Relaxed surfaces of Zr3TaC4 (Pm-3m)

Miller indices refer to the conventional cell with roughly a = 4.6 Å. A slab's termination, or an adsorbate's site, needn't be the most stable one. Unless it was free, the lattice is the bulk crystal's, which may come from another functional.

A (100) slab (8 C, 2 Ta and 6 Zr atoms), relaxed in RPBE with the first 8 atoms held:
16
Lattice="4.6641 0 0 0 4.6641 0 0 0 21.9961" pbc="T T F"
C 2.332 0 6.228
C 0 2.332 6.228
Zr 2.332 2.332 6.294
Ta 0 0 6.449
C 0 0 8.582
Zr 2.332 0 8.582
Zr 0 2.332 8.582
C 2.332 2.332 8.582
Ta 0 0 10.895
C 2.332 0 10.925
C 0 2.332 10.925
Zr 2.332 2.332 10.897
C 0 0 13.167
Zr 2.332 0 13.16
Zr 0 2.332 13.16
C 2.332 2.332 13.273

A (100) slab (8 C, 2 Ta and 6 Zr atoms), relaxed in RPBE with the first 8 atoms held:
16
Lattice="4.6641 0 0 0 4.6641 0 0 0 21.9961" pbc="T T F"
C 2.332 2.332 6.219
C 0 0 6.326
Zr 2.332 0 6.336
Zr 0 2.332 6.336
Ta 0 0 8.582
C 2.332 0 8.582
C 0 2.332 8.582
Zr 2.332 2.332 8.582
C 0 0 10.948
Zr 2.332 0 10.892
Zr 0 2.332 10.892
C 2.332 2.332 10.949
Ta 0 0 13.058
Zr 2.332 2.332 13.206
C 2.332 0 13.271
C 0 2.332 13.271

A (100) slab with H added as an adsorbate (16 C, 1 H, 4 Ta and 12 Zr atoms), relaxed in RPBE with the first 16 atoms held:
33
Lattice="4.6641 4.6641 0 -4.6641 4.6641 0 0 0 21.9961" pbc="T T F"
C 0 2.332 6.228
C -2.332 4.664 6.228
C 2.332 4.664 6.228
C 0 6.996 6.228
Zr -2.332 2.332 6.294
Zr 2.332 2.332 6.294
Ta 0 0 6.449
Ta 0 4.664 6.449
C 0 0 8.582
C -2.332 2.332 8.582
Zr 0 2.332 8.582
C 2.332 2.332 8.582
Zr -2.332 4.664 8.582
C 0 4.664 8.582
Zr 2.332 4.664 8.582
Zr 0 6.996 8.582
Zr -2.331 2.333 10.863
C 0.003 2.334 10.931
Zr 2.331 2.331 10.886
C -2.331 4.667 10.931
Ta 0.001 4.665 10.885
C 2.334 4.661 10.933
Ta 4.663 4.663 10.885
C -0.003 6.998 10.933
Zr -0.034 2.334 13.138
Zr -2.33 4.63 13.138
Zr 2.334 4.703 13.142
Zr 0.039 6.998 13.142
C 0.003 0.003 13.176
C 0.004 4.668 13.175
C -2.327 2.337 13.276
C 2.338 2.338 13.335
H 2.233 2.233 14.457

A (100) slab with H added as an adsorbate (16 C, 1 H, 4 Ta and 12 Zr atoms), relaxed in RPBE with the first 16 atoms held:
33
Lattice="4.6641 4.6641 0 -4.6641 4.6641 0 0 0 21.9961" pbc="T T F"
C -2.332 2.332 6.219
C 2.332 2.332 6.219
C 0 0 6.326
Zr 0 2.332 6.336
Zr -2.332 4.664 6.336
C 0 4.664 6.326
Zr 2.332 4.664 6.336
Zr 0 6.996 6.336
Ta 0 0 8.582
Zr -2.332 2.332 8.582
C 0 2.332 8.582
Zr 2.332 2.332 8.582
C -2.332 4.664 8.582
Ta 0 4.664 8.582
C 2.332 4.664 8.582
C 0 6.996 8.582
C 0 0 10.944
Zr 0 2.332 10.886
Zr -2.332 4.664 10.905
C 0 4.664 10.944
Zr 2.332 4.664 10.867
Zr 0 6.996 10.886
C -2.332 2.341 10.954
C -2.332 6.987 10.954
Ta 0.08 4.666 13.035
Ta 4.584 4.666 13.035
Zr 2.332 2.353 13.179
Zr 2.332 6.976 13.178
C 0 2.331 13.261
C -2.332 4.664 13.331
C 2.332 4.664 13.263
C 0 6.995 13.261
H -2.332 4.658 14.459

A (100) slab with S added as an adsorbate (16 C, 1 S, 4 Ta and 12 Zr atoms), relaxed in RPBE with the first 16 atoms held:
33
Lattice="4.6641 4.6641 0 -4.6641 4.6641 0 0 0 21.9961" pbc="T T F"
C 0 2.332 6.228
C -2.332 4.664 6.228
C 2.332 4.664 6.228
C 0 6.996 6.228
Zr -2.332 2.332 6.294
Zr 2.332 2.332 6.294
Ta 0 0 6.449
Ta 0 4.664 6.449
C 0 0 8.582
C -2.332 2.332 8.582
Zr 0 2.332 8.582
C 2.332 2.332 8.582
Zr -2.332 4.664 8.582
C 0 4.664 8.582
Zr 2.332 4.664 8.582
Zr 0 6.996 8.582
Ta 0 0 10.874
Zr -2.332 2.332 10.891
C -0.005 2.332 10.93
Zr 2.332 2.332 10.924
C -2.332 4.659 10.93
Ta 0 4.664 10.874
C 2.332 4.669 10.93
C 0.005 6.996 10.93
C 2.332 2.332 13.087
C 0.001 0 13.171
C -2.332 2.332 13.245
Zr -0.021 2.332 13.189
Zr -2.332 4.643 13.189
C 0.001 4.664 13.171
Zr 2.333 4.685 13.189
Zr 0.021 6.996 13.19
S -2.329 6.996 14.888

A (100) slab with S added as an adsorbate (16 C, 1 S, 4 Ta and 12 Zr atoms), relaxed in RPBE with the first 16 atoms held:
33
Lattice="4.6641 4.6641 0 -4.6641 4.6641 0 0 0 21.9961" pbc="T T F"
C -2.332 2.332 6.219
C 2.332 2.332 6.219
C 0 0 6.326
Zr 0 2.332 6.336
Zr -2.332 4.664 6.336
C 0 4.664 6.326
Zr 2.332 4.664 6.336
Zr 0 6.996 6.336
Ta 0 0 8.582
Zr -2.332 2.332 8.582
C 0 2.332 8.582
Zr 2.332 2.332 8.582
C -2.332 4.664 8.582
Ta 0 4.664 8.582
C 2.332 4.664 8.582
C 0 6.996 8.582
Zr 0.001 2.321 10.892
C 2.333 2.339 10.946
C -4.654 4.664 10.943
Zr -2.335 4.664 10.867
C -0.008 4.664 10.931
Zr 2.347 4.664 10.93
Zr 0.001 7.007 10.892
C 2.333 6.99 10.946
Ta -0.09 4.664 13.012
Ta -4.574 4.664 13.099
Zr 2.326 2.337 13.242
C 2.246 4.664 13.205
Zr 2.326 6.991 13.242
C 0.004 2.366 13.251
C -2.372 4.664 13.268
C 0.004 6.962 13.251
S 2.892 4.664 14.907

A (100) slab with N added as an adsorbate (16 C, 1 N, 4 Ta and 12 Zr atoms), relaxed in RPBE with the first 16 atoms held:
33
Lattice="4.6641 4.6641 0 -4.6641 4.6641 0 0 0 21.9961" pbc="T T F"
C 0 2.332 6.228
C -2.332 4.664 6.228
C 2.332 4.664 6.228
C 0 6.996 6.228
Zr -2.332 2.332 6.294
Zr 2.332 2.332 6.294
Ta 0 0 6.449
Ta 0 4.664 6.449
C 0 0 8.582
C -2.332 2.332 8.582
Zr 0 2.332 8.582
C 2.332 2.332 8.582
Zr -2.332 4.664 8.582
C 0 4.664 8.582
Zr 2.332 4.664 8.582
Zr 0 6.996 8.582
Ta 0 0 10.928
Zr -2.332 2.332 10.89
Zr 2.332 2.332 10.89
C 0 2.356 10.934
C -2.308 4.664 10.935
Ta 0 4.664 10.901
C 2.308 4.664 10.935
C 0 6.973 10.935
C 0 9.326 12.974
Zr 0 2.358 13.191
Zr -2.305 4.664 13.191
C 0 4.664 13.159
Zr 2.305 4.664 13.191
Zr 0 6.968 13.19
C -2.333 2.332 13.276
C 2.333 2.332 13.276
N 0 0.003 14.286

A (100) slab with N added as an adsorbate (16 C, 1 N, 4 Ta and 12 Zr atoms), relaxed in RPBE with the first 16 atoms held:
33
Lattice="4.6641 4.6641 0 -4.6641 4.6641 0 0 0 21.9961" pbc="T T F"
C -2.332 2.332 6.219
C 2.332 2.332 6.219
C 0 0 6.326
Zr 0 2.332 6.336
Zr -2.332 4.664 6.336
C 0 4.664 6.326
Zr 2.332 4.664 6.336
Zr 0 6.996 6.336
Ta 0 0 8.582
Zr -2.332 2.332 8.582
C 0 2.332 8.582
Zr 2.332 2.332 8.582
C -2.332 4.664 8.582
Ta 0 4.664 8.582
C 2.332 4.664 8.582
C 0 6.996 8.582
Zr 0 2.345 10.843
Zr -2.35 4.664 10.898
C 0 4.659 10.913
Zr 2.35 4.664 10.898
Zr 0 6.988 10.856
C 0 9.322 10.94
C -2.321 2.327 10.951
C 2.321 2.327 10.951
Ta 0 4.737 13.04
Ta 0 9.165 13.088
C -2.338 4.659 13.246
C 2.338 4.659 13.246
Zr -2.301 6.984 13.209
Zr 2.301 6.984 13.209
C 0 7.026 13.268
C 0 2.714 13.72
N 0 1.617 14.37
